Relaxed structures from a DFT study of S on Se's site in free-standing monolayer PdSe2 (pentagonal)

They can include metastable forms and reference structures, such as a clean host or a free molecule. Learned potentials proposed many of the starting structures, and made any amorphous part.

A slab (Pd24SSe47, charge -1, net moment 1 μB), relaxed in rev-vdW-DF2:
72
Lattice="17.0348 11.7633 0 -17.0348 11.7633 0 0 0 18" pbc="T T F"
Se -1.237 1.388 8.207
Se -2.852 4.333 8.223
Se -6.912 7.285 8.2
Se -1.239 7.281 8.243
Se -14.181 10.225 8.15
Se -8.533 10.236 8.228
Se -2.848 10.222 8.212
Se 14.153 10.233 8.19
Se -6.922 13.178 8.209
Se -1.243 13.176 8.218
Se 10.117 13.162 8.233
Se -2.854 16.12 8.212
Se 2.84 16.11 8.234
Se 8.502 16.108 8.241
Se -1.257 19.083 8.218
Se 4.46 19.055 8.197
Se 2.829 4.348 8.301
Se 4.445 7.296 8.322
Se 10.111 7.29 8.252
Se 2.837 10.222 8.299
Se 8.494 10.228 8.293
Se -12.599 13.183 8.268
Se 4.457 13.168 8.269
Se -8.546 16.121 8.279
Pd -14.861 12.456 8.926
Pd -0.624 21.346 8.911
Pd -0.629 3.622 9.002
Pd -9.137 6.59 8.99
Pd -3.47 6.579 8.985
Pd -11.969 9.532 8.975
Pd -6.31 9.521 8.981
Pd -0.63 9.526 9.01
Pd 10.725 9.523 9.032
Pd -9.144 12.47 9.008
Pd -3.47 12.467 8.971
Pd 2.215 12.479 9.024
Pd 7.894 12.472 9.044
Pd 13.572 12.463 8.991
Pd -6.313 15.408 9.003
Pd -0.626 15.419 8.978
Pd 5.064 15.415 9.018
Pd 10.726 15.4 8.999
Pd -3.471 18.358 8.994
Pd 2.22 18.367 8.954
Pd 5.055 3.648 9.066
Pd 2.207 6.588 9.067
Pd 7.894 6.592 9.062
Pd 5.061 9.535 9.085
S 0.015 23.512 9.503
Se -4.079 8.823 9.749
Se -5.696 11.765 9.744
Se -4.077 14.706 9.744
Se -0.001 17.663 9.717
Se 1.606 20.621 9.689
Se -4.076 2.941 9.769
Se 1.583 2.908 9.785
Se -5.698 5.882 9.751
Se -0.027 5.863 9.776
Se 5.679 5.881 9.846
Se -9.752 8.827 9.767
Se 1.589 8.831 9.829
Se 7.287 8.83 9.85
Se -11.364 11.758 9.776
Se -0.02 11.772 9.753
Se 5.674 11.783 9.829
Se 11.346 11.77 9.781
Se -9.751 14.699 9.818
Se 1.601 14.727 9.777
Se 7.286 14.72 9.801
Se -5.691 17.644 9.779
Se 5.672 17.663 9.758
Se -4.064 20.599 9.767
